Relaxed structures: Im-3m W(110) on Pm-3m Ni3Ge(110)

8 cells of W(110) on 3 of Ni3Ge(110), with [001] along [1-11]; the film is strained by −3.4% and −3.4% in the plane and +2.8% along its normal. The learned potential PET-MAD placed the film on the substrate, for up to three pairs of terminations. DFT then relaxed up to 6 Å on each side of the interface, with the rest of the substrate held and the rest of the film rigid, and the same atoms of each slab alone.

The interface (Ge15Ni45W48), relaxed in r2SCAN+rVV10:
108
Lattice="3.5231 4.9824 0 -7.0462 4.9824 0 0 0 38.4" pbc="T T F"
Ni 0.001 0.003 7.025
Ge -3.523 2.494 7.007
Ge 0 2.494 7.007
Ni -3.522 4.985 7.025
Ni 0.001 4.985 7.025
Ge -3.523 7.477 7.007
Ni -1.762 1.26 8.132
Ni -1.762 3.729 8.133
Ni 1.761 3.729 8.133
Ni -5.285 6.242 8.132
Ni -1.762 6.242 8.132
Ni -1.762 8.711 8.133
Ge 0.001 0.001 9.426
Ni -3.523 2.493 9.435
Ni 0 2.493 9.435
Ge -3.522 4.983 9.426
Ge 0.001 4.983 9.426
Ni -3.523 7.475 9.435
Ni -5.285 3.738 10.652
Ni -1.762 3.738 10.652
Ni 1.761 3.738 10.652
Ni -5.285 6.227 10.652
Ni -1.762 6.227 10.652
Ni 1.761 6.227 10.652
Ni 0 0 11.898
Ge -3.523 2.491 11.898
Ge 0 2.491 11.898
Ni -3.523 4.982 11.898
Ni 0 4.982 11.898
Ge -3.523 7.474 11.898
Ni -1.761 1.246 13.134
Ni -5.286 3.74 13.133
Ni -1.762 3.738 13.143
Ni 1.76 3.744 13.133
Ni -5.282 6.222 13.133
Ni -1.763 6.227 13.141
Ge -0.002 0.003 14.408
Ni -3.527 2.493 14.39
Ni 0.013 2.485 14.377
Ge -3.515 4.976 14.396
Ge -0.006 4.989 14.388
Ni -3.533 7.483 14.375
Ni -1.764 1.259 15.606
Ni -1.733 3.723 15.629
Ni 1.742 3.743 15.621
Ni -5.255 6.221 15.617
Ni -1.795 6.245 15.628
Ni -1.767 8.719 15.607
Ni -0.012 0.014 16.913
Ge 0.037 2.432 16.884
Ge -3.534 2.508 16.922
Ni -3.494 4.916 16.912
Ni -0.018 5.046 16.874
Ge -3.553 7.523 16.89
Ni 1.731 6.24 18.047
Ni -1.794 8.712 18.049
Ni -1.633 3.744 18.082
Ni 1.661 3.769 18.087
Ni -5.181 6.207 18.074
Ni -1.83 6.223 18.089
W -3.021 4.965 19.938
W -0.31 5.005 19.907
W -3.837 7.493 19.934
W 0.5 2.478 19.977
W 2.321 4.992 20.117
W -2.122 2.504 20.187
W -5.642 4.988 20.151
W -1.199 7.476 20.154
W 1.416 3.734 22.304
W -1.218 3.76 22.325
W -4.742 6.246 22.318
W -2.109 6.222 22.308
W -0.344 1.256 22.378
W -3.865 3.753 22.382
W 0.537 6.22 22.375
W -2.985 8.717 22.369
W 0.539 2.5 24.635
W -2.985 4.99 24.636
W -0.344 4.988 24.634
W 2.3 4.987 24.649
W -3.867 7.479 24.632
W -1.224 7.478 24.65
W -2.104 2.499 24.653
W -5.628 4.99 24.651
W -0.343 1.252 26.927
W -3.866 3.743 26.927
W -1.224 3.743 26.927
W 1.419 3.743 26.927
W -4.747 6.235 26.927
W -2.104 6.235 26.927
W 0.538 6.235 26.927
W -2.985 8.726 26.927
W -2.103 2.5 29.211
W 0.539 2.5 29.211
W -5.626 4.991 29.211
W -2.984 4.991 29.211
W -0.342 4.991 29.211
W 2.301 4.991 29.211
W -3.865 7.482 29.211
W -1.222 7.482 29.211
W -0.343 1.254 31.433
W -3.866 3.745 31.433
W -1.224 3.745 31.433
W 1.419 3.745 31.433
W -4.747 6.236 31.433
W -2.104 6.236 31.433
W 0.538 6.236 31.433
W -2.985 8.727 31.433

The strained slab of Im-3m W(110) alone (W48), relaxed in r2SCAN+rVV10:
48
Lattice="3.5231 4.9824 0 -7.0462 4.9824 0 0 0 25.6" pbc="T T F"
W -2.106 2.499 7.117
W 0.537 2.5 7.117
W -5.629 4.991 7.117
W -2.986 4.991 7.117
W -0.344 4.991 7.117
W 2.298 4.991 7.117
W -3.867 7.482 7.117
W -1.225 7.482 7.117
W -0.344 1.254 9.368
W -3.867 3.745 9.368
W -1.225 3.745 9.368
W 1.418 3.745 9.368
W -4.748 6.236 9.368
W -2.105 6.236 9.368
W 0.537 6.236 9.368
W -2.986 8.728 9.368
W -2.105 2.5 11.665
W 0.537 2.5 11.665
W -5.628 4.991 11.665
W -2.986 4.991 11.665
W -0.344 4.991 11.665
W 2.298 4.991 11.665
W -3.867 7.482 11.665
W -1.225 7.482 11.665
W -0.344 1.254 13.946
W -3.867 3.745 13.946
W -1.225 3.745 13.946
W 1.418 3.745 13.946
W -4.748 6.237 13.946
W -2.105 6.237 13.946
W 0.537 6.237 13.946
W -2.986 8.728 13.946
W -2.104 2.502 16.23
W 0.538 2.502 16.23
W -5.627 4.993 16.23
W -2.985 4.993 16.23
W -0.343 4.993 16.23
W 2.3 4.993 16.23
W -3.866 7.484 16.23
W -1.223 7.484 16.23
W -0.344 1.256 18.452
W -3.867 3.747 18.452
W -1.225 3.747 18.452
W 1.418 3.747 18.452
W -4.748 6.238 18.452
W -2.105 6.238 18.452
W 0.537 6.238 18.452
W -2.986 8.729 18.452

The interface (Ge15Ni45W48), relaxed in r2SCAN+rVV10:
108
Lattice="3.5231 4.9824 0 -7.0462 4.9824 0 0 0 38.4" pbc="T T F"
Ni -1.761 1.265 7.005
Ni -1.76 3.726 7.004
Ni 1.763 3.726 7.004
Ni -5.285 6.247 7.005
Ni -1.761 6.247 7.005
Ni -1.76 8.709 7.004
Ge 0.001 0.003 8.013
Ge -3.522 4.985 8.013
Ge 0.001 4.985 8.013
Ni -3.522 2.495 8.133
Ni 0.001 2.495 8.133
Ni -3.522 7.477 8.133
Ni -5.284 3.744 9.381
Ni -1.761 3.744 9.381
Ni 1.762 3.744 9.381
Ni -5.284 6.226 9.38
Ni -1.761 6.226 9.38
Ni 1.762 6.226 9.38
Ni 0 0.001 10.571
Ge -3.522 2.493 10.594
Ge 0.001 2.493 10.594
Ni -3.523 4.984 10.571
Ni 0 4.984 10.571
Ge -3.522 7.475 10.594
Ni -1.762 1.246 11.83
Ni -5.285 3.737 11.83
Ni -1.762 3.737 11.83
Ni 1.762 3.737 11.83
Ni -5.285 6.228 11.83
Ni -1.762 6.228 11.83
Ge 0.001 0 13.045
Ni -3.523 2.491 13.083
Ni -0.002 2.487 13.078
Ge -3.519 4.982 13.055
Ge -0.004 4.983 13.054
Ni -3.52 7.478 13.079
Ni -1.763 1.247 14.324
Ni -5.28 3.735 14.328
Ni -1.751 3.733 14.337
Ni 1.747 3.74 14.303
Ni -5.269 6.225 14.305
Ni -1.773 6.232 14.338
Ge -3.523 2.492 15.544
Ge -0.004 2.493 15.546
Ni -0.019 5.013 15.546
Ge -3.517 7.472 15.549
Ni -3.522 9.963 15.505
Ni -3.504 4.953 15.553
Ni -1.738 1.253 16.845
Ni 1.744 3.749 16.765
Ni -5.27 6.216 16.769
Ni -1.724 3.717 16.898
Ni -1.794 6.25 16.906
Ni -1.783 8.712 16.857
Ge 0 0.002 17.875
Ge -3.514 4.992 17.941
Ge -0.004 4.974 17.935
Ni -3.514 2.491 18.046
Ni 0.148 2.455 18.083
Ni -3.681 7.513 18.082
W -1.384 3.704 19.934
W -2.181 6.266 19.945
W 1.322 3.744 19.983
W -4.888 6.227 19.973
W -0.477 1.231 20.132
W -3.09 8.738 20.139
W -4.011 3.758 20.161
W 0.442 6.211 20.165
W 0.422 2.505 22.313
W -3.1 4.995 22.326
W -0.467 4.973 22.328
W -3.988 7.464 22.316
W -2.219 2.505 22.366
W -5.748 4.996 22.385
W 2.182 4.975 22.386
W -1.347 7.466 22.367
W -1.339 3.741 24.638
W 1.302 3.738 24.635
W -4.869 6.232 24.635
W -2.227 6.229 24.639
W -0.464 1.252 24.652
W -3.983 3.739 24.651
W 0.417 6.232 24.652
W -3.102 8.718 24.653
W -2.223 2.494 26.931
W 0.419 2.494 26.931
W -5.746 4.985 26.931
W -3.104 4.985 26.931
W -0.462 4.985 26.931
W 2.18 4.985 26.931
W -3.985 7.477 26.931
W -1.343 7.476 26.931
W -0.461 1.251 29.215
W -3.984 3.742 29.215
W -1.341 3.742 29.215
W 1.301 3.742 29.215
W -4.864 6.233 29.215
W -2.222 6.233 29.215
W 0.42 6.233 29.215
W -3.103 8.724 29.215
W -2.223 2.496 31.437
W 0.419 2.496 31.437
W -5.747 4.987 31.437
W -3.104 4.987 31.437
W -0.462 4.987 31.437
W 2.18 4.987 31.437
W -3.985 7.478 31.437
W -1.343 7.478 31.437
